Relaxed structures from a DFT study of Pd on Ge's site in GeSi3 (P-4m2)

They can include metastable forms and reference structures, such as a clean host or a free molecule. Learned potentials proposed many of the starting structures, and made any amorphous part.

A periodic cell (Ge11PdSi36, charge +2), relaxed in HSE06:
48
Lattice="-3.8855 -7.7711 -5.4926 3.8855 -7.7711 5.4926 -7.7711 3.8855 5.4926" pbc="T T T"
Pd -3.865 -7.773 -5.414
Si -5.853 -5.851 -2.753
Si -1.96 -11.651 -1.395
Si -5.82 -7.776 -1.397
Si -1.958 -7.78 -1.399
Si -5.855 -3.886 -1.414
Si -1.988 -3.897 -1.418
Ge -3.896 -11.642 0.005
Ge -3.89 -7.771 0.011
Ge -7.814 -3.895 0.026
Ge -3.915 -3.894 -0.001
Si -0.018 -13.539 1.406
Si -3.89 -9.717 1.413
Si 0.011 -9.696 1.441
Si -7.764 -5.847 1.397
Si -3.881 -5.831 1.397
Si 0.015 -5.843 1.431
Si -3.892 -1.953 1.39
Si -0.015 -2.02 1.405
Si -7.763 -1.931 1.388
Si -5.859 -9.69 2.745
Si -1.945 -9.717 2.75
Si -9.712 -5.816 2.722
Si -5.82 -5.824 2.735
Si -1.936 -5.823 2.741
Si -9.708 -1.974 2.715
Si -5.829 -1.955 2.73
Si -1.965 -1.928 2.733
Si -5.88 -11.65 4.087
Si -5.792 -7.758 4.079
Si -1.903 -7.769 4.076
Si 2.014 -7.762 4.125
Si -5.825 -3.889 4.075
Si -1.933 -3.888 4.079
Si -5.817 -0.017 4.067
Ge -7.754 -7.747 5.439
Ge -7.78 -0.023 5.417
Ge -3.849 -7.773 5.48
Ge 0.038 -7.765 5.528
Ge -7.764 -3.887 5.47
Ge -3.884 -3.88 5.471
Ge -3.888 0.001 5.478
Si -3.883 -5.824 6.862
Si -0.019 -5.798 6.905
Si -3.881 -1.945 6.866
Si -5.785 -5.845 8.242
Si -1.986 -5.842 8.24
Si -5.786 -1.915 8.241

A periodic cell (Ge11PdSi36, charge +1, net moment 1 μB), relaxed in HSE06:
48
Lattice="-3.8855 -7.7711 -5.4926 3.8855 -7.7711 5.4926 -7.7711 3.8855 5.4926" pbc="T T T"
Pd -3.852 -7.764 -5.44
Si -1.933 -9.709 -2.712
Si -5.857 -5.829 -2.706
Si -1.929 -5.827 -2.716
Si -1.935 -11.673 -1.38
Si -5.834 -7.768 -1.374
Si -1.938 -7.769 -1.374
Si -5.89 -3.873 -1.372
Si -1.978 -3.871 -1.374
Ge -3.879 -11.654 0.013
Ge -3.885 -7.761 0.017
Ge -7.887 -3.883 0.019
Ge -3.927 -3.882 0.026
Ge -0.011 -3.817 -0.01
Si -3.872 -9.712 1.403
Si 0.015 -9.74 1.425
Si -7.791 -5.832 1.405
Si -3.888 -5.829 1.417
Si 0.009 -5.808 1.419
Si -7.787 -1.929 1.397
Si -3.886 -1.938 1.412
Si -0.013 -13.626 1.494
Si -0.014 -1.911 1.487
Si -5.842 -9.692 2.709
Si -5.841 -5.827 2.746
Si -5.843 -1.94 2.738
Si -1.934 -9.725 2.756
Si -1.933 -5.825 2.753
Si -1.97 -1.94 2.785
Si -5.934 -11.656 4.014
Si -5.806 -7.779 4.078
Si -1.872 -7.777 4.083
Si 2.078 -7.774 4.061
Si -5.833 -3.884 4.081
Si -1.937 -3.901 4.109
Si -5.845 0.004 4.078
Ge -7.747 -7.838 5.486
Ge -3.843 -7.787 5.462
Ge 0.108 -7.778 5.5
Ge -7.759 -3.887 5.503
Ge -3.895 -3.889 5.485
Ge -3.909 0.012 5.487
Si -3.885 -5.849 6.854
Si 0.011 -5.825 6.893
Si -3.889 -1.936 6.861
Si -5.794 -5.86 8.226
Si -1.963 -5.852 8.201
Si -5.799 -1.919 8.227

A periodic cell (Ge11PdSi36), relaxed in HSE06:
48
Lattice="-3.8855 -7.7711 -5.4926 3.8855 -7.7711 5.4926 -7.7711 3.8855 5.4926" pbc="T T T"
Si -3.889 -5.949 -3.92
Si -1.931 -9.721 -2.668
Si -5.857 -5.808 -2.672
Si -1.923 -5.793 -2.665
Si -1.91 -11.697 -1.373
Si -5.847 -7.762 -1.362
Si -1.92 -7.759 -1.363
Si -5.926 -3.859 -1.343
Si -1.966 -3.839 -1.342
Ge -3.862 -11.669 0.012
Ge -3.881 -7.751 0.012
Ge 0.014 -7.772 0.03
Pd -11.62 -3.862 0.031
Ge -7.963 -3.872 0.001
Ge -3.938 -3.867 0.04
Ge -0.007 -3.73 0.038
Si 0.014 -9.782 1.396
Si -3.86 -9.709 1.385
Si -7.819 -5.816 1.405
Si -3.892 -5.824 1.424
Si 0.006 -5.773 1.395
Si -7.811 -1.932 1.399
Si -3.876 -1.922 1.425
Si -0.007 -1.799 1.547
Si -5.832 -9.697 2.668
Si -5.859 -5.833 2.743
Si -5.855 -1.93 2.735
Si -1.927 -9.731 2.751
Si -1.926 -5.827 2.753
Si -1.964 -1.95 2.818
Si -6.004 -11.664 3.942
Si 2.148 -7.787 3.985
Si -5.821 -7.801 4.069
Si -1.841 -7.785 4.081
Si -5.841 -3.884 4.077
Si -1.939 -3.913 4.126
Si -5.866 0.025 4.074
Ge -3.838 -7.804 5.437
Ge -7.739 -7.929 5.523
Ge 0.181 -7.792 5.461
Ge -3.904 -3.9 5.488
Ge -3.926 0.025 5.486
Si -3.886 -5.876 6.836
Si -3.898 -1.929 6.844
Si 0.042 -5.856 6.874
Si -5.807 -5.871 8.195
Si -1.94 -5.859 8.155
Si -5.812 -1.924 8.204

A periodic cell (Ge11PdSi36, charge -1, net moment 1 μB), relaxed in HSE06:
48
Lattice="-3.8855 -7.7711 -5.4926 3.8855 -7.7711 5.4926 -7.7711 3.8855 5.4926" pbc="T T T"
Si -3.884 -6.007 -3.964
Si -1.923 -9.723 -2.689
Si -5.842 -5.812 -2.701
Si -1.928 -5.798 -2.692
Si -1.931 -11.707 -1.407
Si -5.84 -7.761 -1.376
Si -1.913 -7.761 -1.383
Si -5.861 -3.862 -1.367
Si -1.938 -3.832 -1.385
Ge -0.002 -11.835 0.015
Ge -3.872 -7.755 0.001
Ge 0.012 -7.771 0.021
Ge -7.862 -3.876 -0.031
Ge -3.891 -3.867 0.013
Ge 0.004 -3.712 0.016
Si 0.006 -9.796 1.368
Si -3.874 -9.713 1.379
Si -7.796 -5.811 1.394
Si -3.891 -5.821 1.407
Si -0.009 -5.753 1.362
Si -7.796 -1.945 1.39
Si -3.871 -1.92 1.401
Si 0.028 -1.75 1.501
Si -5.82 -9.737 2.704
Si -1.93 -9.725 2.735
Si -5.85 -5.843 2.745
Si -1.935 -5.826 2.74
Si -5.84 -1.927 2.732
Si -1.938 -1.934 2.779
Si -5.93 -11.68 4.031
Si 2.041 -7.777 4.008
Si -5.844 -7.813 4.073
Si -1.908 -7.781 4.08
Si -5.837 -3.884 4.072
Si -1.944 -3.897 4.098
Si -5.842 0.029 4.072
Ge 0.093 -7.791 5.429
Ge -3.88 -7.79 5.456
Pd 3.871 -7.751 5.479
Ge -3.898 -3.896 5.486
Ge 0.013 -3.9 5.49
Ge -3.905 0.008 5.498
Si -3.884 -5.857 6.863
Si 0.032 -5.865 6.859
Si -3.896 -1.943 6.875
Si -5.835 -5.835 8.188
Si -1.918 -5.83 8.179
Si -5.853 -1.949 8.192

A periodic cell (Ge11PdSi36, charge -2), relaxed in HSE06:
48
Lattice="-3.8855 -7.7711 -5.4926 3.8855 -7.7711 5.4926 -7.7711 3.8855 5.4926" pbc="T T T"
Si -3.926 -6.07 -4.004
Si -1.928 -9.726 -2.705
Si -5.846 -5.804 -2.708
Si -1.965 -5.807 -2.719
Si -1.942 -11.708 -1.42
Si -5.843 -7.758 -1.384
Si -1.912 -7.762 -1.395
Si -5.806 -3.854 -1.373
Si -1.908 -3.831 -1.414
Ge -0.031 -11.849 0.027
Ge -7.779 -7.775 0.026
Ge -3.871 -7.759 -0.007
Ge 0.005 -7.768 0.021
Ge -7.772 -3.876 -0.038
Ge -3.847 -3.867 0
Si -0.015 -5.739 1.348
Si 0.011 -9.796 1.368
Si -3.885 -9.713 1.382
Si -7.779 -5.808 1.398
Si -3.89 -5.82 1.399
Si -7.799 -1.955 1.4
Si -3.869 -1.918 1.393
Si 0.056 -1.695 1.448
Si -5.807 -9.777 2.743
Si -1.933 -9.714 2.731
Si 1.926 -9.676 2.722
Si 1.889 -5.856 2.712
Si -1.942 -5.82 2.736
Si -5.834 -1.932 2.738
Si -1.911 -1.919 2.749
Si -5.843 -5.853 2.756
Si -5.846 -11.709 4.097
Si -5.872 -7.828 4.084
Si -1.974 -7.772 4.085
Si 1.973 -7.754 4.078
Si -5.834 -3.888 4.081
Si -1.948 -3.881 4.085
Si -5.82 0.029 4.073
Ge 0.012 -7.798 5.408
Ge -3.925 -7.783 5.483
Ge -3.89 -3.892 5.497
Ge 0.006 -3.902 5.486
Ge -7.752 0.184 5.499
Si 0.022 -5.879 6.846
Si -3.882 -5.846 6.895
Si -3.895 -1.954 6.914
Si -1.891 -5.812 8.194
Pd -3.887 -3.864 10.911

A periodic cell (Ge11PdSi36, charge -4), relaxed in HSE06:
48
Lattice="-3.8855 -7.7711 -5.4926 3.8855 -7.7711 5.4926 -7.7711 3.8855 5.4926" pbc="T T T"
Si -1.992 -9.748 -2.739
Si -5.8 -5.799 -2.732
Si -1.981 -5.764 -2.707
Si -1.938 -11.712 -1.404
Si -5.82 -7.777 -1.421
Si -1.92 -7.755 -1.445
Si -5.826 -3.884 -1.363
Si -1.886 -3.844 -1.373
Ge -7.758 -7.772 0.022
Ge -3.857 -7.746 -0.013
Ge -0.005 -7.684 -0.008
Ge -7.79 -3.855 -0.017
Ge -3.855 -3.85 0.005
Ge -0.055 -11.662 0.073
Ge 0.017 -3.731 0.083
Si 0.043 -1.685 1.337
Si 0.002 -13.61 1.432
Si -3.912 -9.697 1.39
Si -0.008 -9.664 1.357
Si -7.797 -5.803 1.41
Si -3.888 -5.805 1.402
Si -0.001 -5.736 1.388
Si -7.818 -1.932 1.417
Si -3.858 -1.902 1.396
Si -1.95 -9.73 2.74
Si 1.903 -9.69 2.74
Si -1.868 -1.953 2.717
Si -5.83 -1.942 2.737
Si -5.827 -9.806 2.782
Si -5.846 -5.871 2.765
Si -1.944 -5.852 2.754
Si 1.905 -5.91 2.773
Si -5.888 -11.711 4.14
Si -5.899 -7.833 4.112
Si -1.966 -7.804 4.105
Si 2.068 -7.811 4.12
Si -5.827 -3.895 4.079
Si -1.964 -3.902 4.079
Si -5.836 0 4.103
Ge 0.056 -7.776 5.406
Pd -7.743 -11.495 5.464
Ge -3.926 -7.762 5.494
Ge -3.894 -3.89 5.514
Ge -0.008 -3.894 5.492
Si 0.032 -5.864 6.864
Si -3.887 -5.834 6.922
Si -3.902 -1.948 6.931
Si -1.885 -5.823 8.237

A periodic cell (Ge11PdSi36, charge -3, net moment 1 μB), relaxed in HSE06:
48
Lattice="-3.8855 -7.7711 -5.4926 3.8855 -7.7711 5.4926 -7.7711 3.8855 5.4926" pbc="T T T"
Si -1.966 -9.739 -2.732
Si -5.813 -5.8 -2.73
Si -1.972 -5.778 -2.715
Si -1.939 -11.709 -1.42
Si -5.834 -7.769 -1.416
Si -1.917 -7.76 -1.428
Si -5.814 -3.868 -1.371
Si -1.889 -3.833 -1.399
Ge -0.043 -11.768 0.048
Ge -3.866 -7.759 -0.024
Ge -0.003 -7.753 0.006
Ge -7.778 -3.868 -0.028
Ge -3.846 -3.866 -0.003
Ge 0.019 -3.751 0.047
Si -0.005 -13.744 1.445
Si -0.001 -9.753 1.356
Si -3.891 -9.704 1.379
Si -7.791 -5.814 1.397
Si -3.889 -5.824 1.393
Si -0.007 -5.766 1.364
Si -7.808 -1.945 1.408
Si -3.866 -1.92 1.392
Si 0.034 -1.731 1.38
Si -1.94 -9.72 2.734
Si 1.91 -9.683 2.724
Si 1.898 -5.89 2.741
Si -1.945 -5.835 2.743
Si -5.832 -1.937 2.735
Si -1.896 -1.948 2.732
Si -5.807 -9.783 2.752
Si -5.846 -5.855 2.753
Si -5.865 -11.693 4.119
Si -5.887 -7.823 4.089
Si -1.977 -7.785 4.093
Si 2.016 -7.796 4.098
Si -5.828 -3.891 4.083
Si -1.953 -3.892 4.089
Si -5.833 0.019 4.079
Pd -7.762 -11.596 5.438
Ge 0.028 -7.799 5.403
Ge -3.932 -7.777 5.485
Ge -3.889 -3.901 5.511
Ge 0.005 -3.904 5.491
Ge -3.886 -0.008 5.503
Si -3.883 -5.852 6.913
Si 0.029 -5.882 6.854
Si -3.895 -1.951 6.918
Si -1.886 -5.803 8.217

A periodic cell (Ge11PdSi36, charge -2), relaxed in HSE06:
48
Lattice="-3.8855 -7.7711 -5.4926 3.8855 -7.7711 5.4926 -7.7711 3.8855 5.4926" pbc="T T T"
Si -1.959 -9.742 -2.711
Si -5.815 -5.8 -2.721
Si -1.955 -5.774 -2.702
Si -1.918 -11.703 -1.399
Si -5.83 -7.764 -1.407
Si -1.919 -7.759 -1.42
Si -5.879 -3.871 -1.363
Si -1.918 -3.838 -1.371
Pd 0.008 -15.517 0.013
Ge -0.004 -11.755 0.045
Ge -3.866 -7.756 -0.015
Ge 0.002 -7.766 0.005
Ge -7.882 -3.869 -0.025
Ge -3.893 -3.867 0.004
Ge 0.007 -3.779 0.054
Si 0.001 -9.753 1.367
Si -3.874 -9.707 1.375
Si -7.809 -5.815 1.393
Si -3.888 -5.822 1.399
Si -0.002 -5.79 1.374
Si -7.81 -1.941 1.4
Si -3.864 -1.924 1.397
Si 0.01 -1.813 1.444
Si 0.011 -13.699 1.469
Si -5.817 -9.735 2.711
Si -1.934 -9.724 2.742
Si 1.927 -5.857 2.725
Si -5.851 -5.843 2.737
Si -1.936 -5.838 2.749
Si -5.837 -1.925 2.725
Si -1.923 -1.958 2.767
Si -5.961 -11.666 4.042
Si 2.101 -7.796 4.038
Si -5.854 -7.802 4.078
Si -1.906 -7.788 4.093
Si -5.836 -3.883 4.066
Si -1.957 -3.902 4.102
Si -5.851 0.023 4.078
Ge 0.118 -7.79 5.425
Ge -3.885 -7.784 5.464
Ge -3.905 -3.903 5.498
Ge 0.011 -3.903 5.489
Ge -3.896 0.006 5.484
Si -3.888 -5.859 6.881
Si 0.037 -5.866 6.865
Si -3.895 -1.939 6.879
Si -5.843 -5.831 8.205
Si -1.915 -5.821 8.195

A periodic cell (Ge11PdSi36, net moment 2 μB), relaxed in HSE06:
48
Lattice="-3.8855 -7.7711 -5.4926 3.8855 -7.7711 5.4926 -7.7711 3.8855 5.4926" pbc="T T T"
Si -1.937 -9.709 -2.726
Si -5.841 -5.834 -2.728
Si -1.94 -5.831 -2.735
Si -1.95 -11.677 -1.4
Si -5.836 -7.768 -1.379
Si -1.934 -7.769 -1.386
Si -5.819 -3.88 -1.388
Si -1.946 -3.866 -1.4
Ge -0.005 -11.753 -0.003
Ge -3.885 -11.656 0.009
Ge -7.777 -7.771 0.022
Ge -3.882 -7.764 0.009
Ge 0.005 -7.77 0.013
Ge -7.771 -3.885 0.004
Ge -3.878 -3.88 0.015
Si -0.012 -13.712 1.448
Si 0.006 -9.753 1.409
Si -3.88 -9.712 1.402
Si -7.774 -5.824 1.41
Si -3.887 -5.827 1.409
Si -0.003 -5.788 1.4
Si -7.774 -1.943 1.405
Si -3.885 -1.935 1.408
Si 0.007 -1.833 1.441
Si -5.823 -9.723 2.747
Si 1.935 -5.826 2.74
Si -1.938 -9.72 2.753
Si -5.833 -5.836 2.759
Si -1.942 -5.822 2.752
Si -5.832 -1.938 2.753
Si -1.945 -1.93 2.761
Si -5.827 -11.663 4.096
Si -5.83 -7.79 4.093
Si -1.946 -7.772 4.091
Si 1.948 -7.765 4.1
Si -5.831 -3.887 4.092
Si -1.943 -3.887 4.099
Si -5.821 0.012 4.089
Ge -3.888 -7.776 5.496
Ge 0.004 -7.779 5.487
Ge -3.889 -3.887 5.499
Ge -7.767 0.095 5.48
Si -3.883 -5.833 6.894
Si 0.002 -5.834 6.888
Si -3.887 -1.949 6.903
Si -5.822 -5.828 8.236
Si -1.938 -5.824 8.233
Pd -3.883 -3.882 10.947

A periodic cell (Ge11PdSi36, charge +2), relaxed in DD-RSH-CAM:
48
Lattice="-3.8855 -7.7711 -5.4926 3.8855 -7.7711 5.4926 -7.7711 3.8855 5.4926" pbc="T T T"
Pd -3.865 -7.774 -5.413
Si -5.851 -5.851 -2.756
Si -1.959 -11.65 -1.399
Si -5.82 -7.776 -1.404
Si -1.957 -7.781 -1.405
Si -5.859 -3.887 -1.418
Si -1.989 -3.898 -1.424
Ge -3.896 -11.642 0.005
Ge -3.89 -7.772 0.011
Ge -7.82 -3.895 0.025
Ge -3.915 -3.894 -0.002
Si -0.018 -13.547 1.405
Si -3.892 -9.717 1.42
Si 0.012 -9.697 1.448
Si -7.766 -5.847 1.402
Si -3.88 -5.831 1.402
Si 0.017 -5.841 1.436
Si -3.892 -1.952 1.393
Si -0.015 -2.014 1.404
Si -7.764 -1.931 1.394
Si -5.86 -9.692 2.748
Si -9.715 -5.817 2.72
Si -5.82 -5.825 2.735
Si -1.935 -5.823 2.74
Si -9.71 -1.975 2.713
Si -5.828 -1.955 2.729
Si -1.962 -1.928 2.73
Si -1.945 -9.718 2.75
Si -5.891 -11.649 4.088
Si -5.791 -7.758 4.074
Si -1.899 -7.769 4.071
Si 2.025 -7.761 4.123
Si -5.825 -3.889 4.07
Si -1.932 -3.887 4.073
Si -5.818 -0.017 4.061
Ge -7.752 -7.749 5.442
Ge -7.781 -0.021 5.417
Ge -3.846 -7.774 5.479
Ge 0.045 -7.763 5.527
Ge -7.764 -3.886 5.471
Ge -3.884 -3.88 5.471
Ge -3.888 0.001 5.478
Si -3.884 -5.824 6.867
Si -0.021 -5.798 6.912
Si -3.882 -1.945 6.871
Si -5.783 -5.843 8.244
Si -1.988 -5.839 8.242
Si -5.785 -1.916 8.243

A periodic cell (Ge11PdSi36, charge +1, net moment 1 μB), relaxed in DD-RSH-CAM:
48
Lattice="-3.8855 -7.7711 -5.4926 3.8855 -7.7711 5.4926 -7.7711 3.8855 5.4926" pbc="T T T"
Pd -3.852 -7.764 -5.439
Si -1.937 -9.71 -2.714
Si -5.855 -5.828 -2.708
Si -1.932 -5.827 -2.718
Si -1.934 -11.672 -1.384
Si -5.834 -7.768 -1.38
Si -1.937 -7.768 -1.38
Si -5.894 -3.874 -1.376
Si -1.979 -3.871 -1.378
Ge -3.878 -11.654 0.014
Ge -3.884 -7.761 0.015
Ge -7.894 -3.883 0.019
Ge -3.929 -3.882 0.026
Ge -0.012 -3.815 -0.01
Si -3.873 -9.711 1.409
Si 0.017 -9.741 1.431
Si -7.793 -5.832 1.41
Si -3.888 -5.829 1.422
Si 0.011 -5.807 1.425
Si -7.788 -1.929 1.402
Si -3.886 -1.937 1.416
Si -0.014 -13.632 1.494
Si -0.015 -1.906 1.486
Si -5.843 -9.694 2.711
Si -5.841 -5.828 2.745
Si -5.843 -1.94 2.737
Si -1.934 -9.726 2.756
Si -1.932 -5.824 2.753
Si -1.968 -1.941 2.783
Si -5.944 -11.655 4.014
Si -5.806 -7.779 4.073
Si -1.867 -7.778 4.078
Si 2.09 -7.774 4.06
Si -5.833 -3.884 4.075
Si -1.936 -3.9 4.104
Si -5.846 0.005 4.072
Ge -7.746 -7.841 5.488
Ge -3.84 -7.787 5.46
Ge 0.116 -7.778 5.497
Ge -7.758 -3.886 5.505
Ge -3.895 -3.89 5.485
Ge -3.909 0.012 5.486
Si -3.886 -5.85 6.859
Si 0.01 -5.826 6.898
Si -3.889 -1.937 6.866
Si -5.792 -5.859 8.228
Si -1.963 -5.85 8.202
Si -5.798 -1.92 8.23

A periodic cell (Ge11PdSi36), relaxed in DD-RSH-CAM:
48
Lattice="-3.8855 -7.7711 -5.4926 3.8855 -7.7711 5.4926 -7.7711 3.8855 5.4926" pbc="T T T"
Si -3.89 -5.954 -3.92
Si -1.934 -9.721 -2.669
Si -5.855 -5.806 -2.673
Si -1.927 -5.791 -2.667
Si -1.909 -11.696 -1.378
Si -5.846 -7.762 -1.369
Si -1.918 -7.758 -1.369
Si -5.932 -3.859 -1.346
Si -1.968 -3.839 -1.345
Ge -3.862 -11.669 0.013
Ge 0.015 -7.772 0.031
Ge -3.879 -7.75 0.01
Pd -11.62 -3.862 0.031
Ge -7.969 -3.871 0.002
Ge -3.942 -3.867 0.041
Ge -0.008 -3.727 0.039
Si 0.016 -9.784 1.401
Si -3.861 -9.707 1.389
Si -7.821 -5.816 1.41
Si -3.892 -5.825 1.43
Si 0.007 -5.771 1.4
Si -7.814 -1.93 1.403
Si -3.876 -1.921 1.43
Si -0.008 -1.794 1.546
Si -5.832 -9.699 2.669
Si -5.86 -5.834 2.743
Si -5.856 -1.929 2.734
Si -1.926 -9.732 2.75
Si -1.926 -5.827 2.753
Si -1.962 -1.951 2.817
Si -6.011 -11.664 3.942
Si 2.157 -7.788 3.984
Si -5.82 -7.801 4.064
Si -1.835 -7.786 4.076
Si -5.841 -3.884 4.071
Si -1.939 -3.913 4.121
Si -5.868 0.025 4.069
Ge -3.834 -7.805 5.434
Ge -7.738 -7.932 5.524
Ge 0.189 -7.793 5.46
Ge -3.905 -3.901 5.488
Ge -3.926 0.025 5.485
Si -3.886 -5.878 6.841
Si -3.898 -1.929 6.849
Si 0.042 -5.857 6.879
Si -5.805 -5.87 8.197
Si -1.939 -5.857 8.157
Si -5.812 -1.926 8.207

A periodic cell (Ge11PdSi36, charge -1, net moment 1 μB), relaxed in DD-RSH-CAM:
48
Lattice="-3.8855 -7.7711 -5.4926 3.8855 -7.7711 5.4926 -7.7711 3.8855 5.4926" pbc="T T T"
Si -3.886 -6.009 -3.962
Si -1.926 -9.723 -2.69
Si -5.842 -5.811 -2.702
Si -1.931 -5.796 -2.694
Si -1.931 -11.707 -1.413
Si -5.84 -7.761 -1.382
Si -1.91 -7.76 -1.389
Si -5.866 -3.861 -1.37
Si -1.939 -3.831 -1.389
Pd -0.013 -15.521 -0.006
Ge -0.003 -11.838 0.015
Ge -3.87 -7.754 -0.001
Ge 0.013 -7.771 0.023
Ge -7.869 -3.875 -0.031
Ge -3.893 -3.868 0.013
Ge 0.003 -3.709 0.015
Si 0.007 -9.798 1.373
Si -3.875 -9.711 1.385
Si -7.798 -5.811 1.399
Si -3.891 -5.821 1.413
Si -0.009 -5.751 1.367
Si -7.799 -1.944 1.394
Si -3.871 -1.92 1.406
Si 0.026 -1.748 1.501
Si -5.821 -9.739 2.706
Si -1.93 -9.725 2.735
Si -5.851 -5.843 2.745
Si -1.934 -5.827 2.74
Si -5.841 -1.927 2.73
Si -1.937 -1.935 2.777
Si -5.94 -11.679 4.03
Si 2.054 -7.778 4.008
Si -5.845 -7.813 4.068
Si -1.902 -7.782 4.076
Si -5.837 -3.883 4.066
Si -1.944 -3.898 4.093
Si -5.842 0.029 4.066
Ge 0.103 -7.793 5.427
Ge -3.878 -7.791 5.453
Ge -3.898 -3.896 5.487
Ge 0.013 -3.9 5.491
Ge -3.906 0.008 5.498
Si -3.883 -5.859 6.867
Si 0.032 -5.866 6.864
Si -3.897 -1.944 6.881
Si -5.834 -5.834 8.189
Si -1.917 -5.828 8.179
Si -5.854 -1.952 8.194

A periodic cell (Ge11PdSi36, charge -2), relaxed in DD-RSH-CAM:
48
Lattice="-3.8855 -7.7711 -5.4926 3.8855 -7.7711 5.4926 -7.7711 3.8855 5.4926" pbc="T T T"
Si -3.925 -6.07 -4.001
Si -1.93 -9.726 -2.706
Si -5.846 -5.803 -2.71
Si -1.966 -5.805 -2.719
Si -1.944 -11.709 -1.428
Si -5.842 -7.757 -1.389
Si -1.911 -7.761 -1.401
Si -5.809 -3.852 -1.377
Si -1.908 -3.828 -1.42
Ge -0.034 -11.851 0.026
Ge -7.779 -7.777 0.027
Ge -3.869 -7.758 -0.007
Ge 0.007 -7.768 0.022
Ge -7.777 -3.875 -0.039
Ge -3.848 -3.867 -0.001
Si 0.011 -9.798 1.372
Si -3.887 -9.712 1.389
Si -7.781 -5.807 1.403
Si -3.89 -5.82 1.403
Si -0.014 -5.737 1.352
Si -7.801 -1.953 1.405
Si -3.869 -1.919 1.397
Si 0.055 -1.695 1.449
Si -5.809 -9.779 2.745
Si -1.933 -9.713 2.731
Si 1.887 -5.861 2.714
Si -1.941 -5.821 2.736
Si -5.835 -1.932 2.736
Si -1.909 -1.918 2.747
Si -5.844 -5.854 2.756
Si -5.855 -11.708 4.097
Si -5.874 -7.828 4.08
Si -1.97 -7.772 4.081
Si 1.986 -7.757 4.077
Si -5.833 -3.888 4.075
Si -1.948 -3.881 4.079
Si -5.819 0.029 4.067
Ge 0.02 -7.799 5.406
Ge -3.924 -7.783 5.481
Ge -3.889 -3.893 5.497
Ge 0.005 -3.901 5.487
Ge -7.752 0.186 5.498
Si 0.022 -5.88 6.85
Si -3.881 -5.847 6.899
Si -3.897 -1.955 6.92
Si -5.844 -5.789 8.213
Si -1.891 -5.809 8.195
Pd -3.886 -3.864 10.921

A periodic cell (Ge11PdSi36, charge -4), relaxed in DD-RSH-CAM:
48
Lattice="-3.8855 -7.7711 -5.4926 3.8855 -7.7711 5.4926 -7.7711 3.8855 5.4926" pbc="T T T"
Si -1.98 -9.741 -2.728
Si -5.826 -5.801 -2.707
Si -1.975 -5.769 -2.689
Si -1.949 -11.724 -1.427
Si -5.833 -7.786 -1.42
Si -1.915 -7.757 -1.431
Si -5.82 -3.881 -1.36
Si -1.888 -3.838 -1.384
Ge -7.771 -7.766 0.026
Ge -3.864 -7.745 -0.008
Ge -7.779 -3.851 -0.002
Ge -3.85 -3.849 0.011
Ge -0.062 -11.699 0.054
Ge 0.019 -3.684 0.072
Si -0.006 -9.688 1.35
Si -3.915 -9.699 1.396
Si -7.79 -5.805 1.421
Si -3.886 -5.801 1.409
Si -0.01 -5.703 1.394
Si -7.821 -1.915 1.423
Si -3.863 -1.899 1.402
Si 0.056 -1.632 1.356
Si -0.016 -13.621 1.483
Si -1.947 -9.745 2.737
Si 1.908 -9.696 2.725
Si -5.835 -1.949 2.739
Si -1.868 -1.949 2.716
Si -5.832 -9.825 2.782
Si -5.839 -5.87 2.772
Si -1.946 -5.854 2.759
Si 1.899 -5.919 2.763
Si -5.871 -11.731 4.136
Si -5.906 -7.845 4.089
Si -1.974 -7.815 4.09
Si 2.062 -7.816 4.106
Si -5.816 -3.894 4.072
Si -1.957 -3.906 4.068
Si -5.841 -0.001 4.087
Ge 0.051 -7.783 5.394
Pd -7.739 -11.458 5.455
Ge -3.937 -7.758 5.484
Ge -3.883 -3.89 5.517
Ge -0.005 -3.893 5.494
Ge -7.762 -3.79 5.497
Si 0.036 -5.871 6.851
Si -3.875 -5.837 6.922
Si -3.905 -1.946 6.93
Si -1.871 -5.83 8.228

A periodic cell (Ge11PdSi36, charge -3, net moment 1 μB), relaxed in DD-RSH-CAM:
48
Lattice="-3.8855 -7.7711 -5.4926 3.8855 -7.7711 5.4926 -7.7711 3.8855 5.4926" pbc="T T T"
Si -1.968 -9.74 -2.732
Si -5.816 -5.802 -2.729
Si -1.972 -5.779 -2.713
Si -1.943 -11.713 -1.427
Si -5.833 -7.772 -1.42
Si -1.915 -7.761 -1.432
Si -5.817 -3.87 -1.375
Si -1.891 -3.833 -1.402
Ge -0.047 -11.771 0.046
Ge -3.865 -7.758 -0.022
Ge 0.001 -7.748 0.005
Ge -7.78 -3.867 -0.026
Ge -3.848 -3.866 -0.003
Ge 0.019 -3.74 0.047
Si -0.001 -9.753 1.358
Si -3.894 -9.704 1.386
Si -7.792 -5.814 1.403
Si -3.889 -5.823 1.399
Si -0.008 -5.758 1.369
Si -7.81 -1.941 1.413
Si -3.865 -1.919 1.395
Si 0.037 -1.717 1.383
Si -0.006 -13.741 1.454
Si -1.939 -9.723 2.733
Si 1.91 -9.685 2.722
Si 1.897 -5.895 2.742
Si -1.945 -5.839 2.744
Si -5.832 -1.939 2.733
Si -1.892 -1.948 2.728
Si -5.811 -9.788 2.755
Si -5.846 -5.858 2.754
Si -5.868 -11.697 4.117
Si -5.891 -7.827 4.084
Si -1.973 -7.79 4.088
Si 2.026 -7.8 4.094
Si -5.825 -3.892 4.075
Si -1.954 -3.894 4.08
Si -5.833 0.016 4.074
Pd -7.758 -11.584 5.441
Ge 0.037 -7.799 5.399
Ge -3.932 -7.775 5.482
Ge -3.888 -3.901 5.511
Ge 0.001 -3.903 5.491
Ge -3.886 -0.008 5.505
Si -3.882 -5.852 6.917
Si 0.028 -5.882 6.856
Si -3.897 -1.952 6.923
Si -1.886 -5.805 8.218
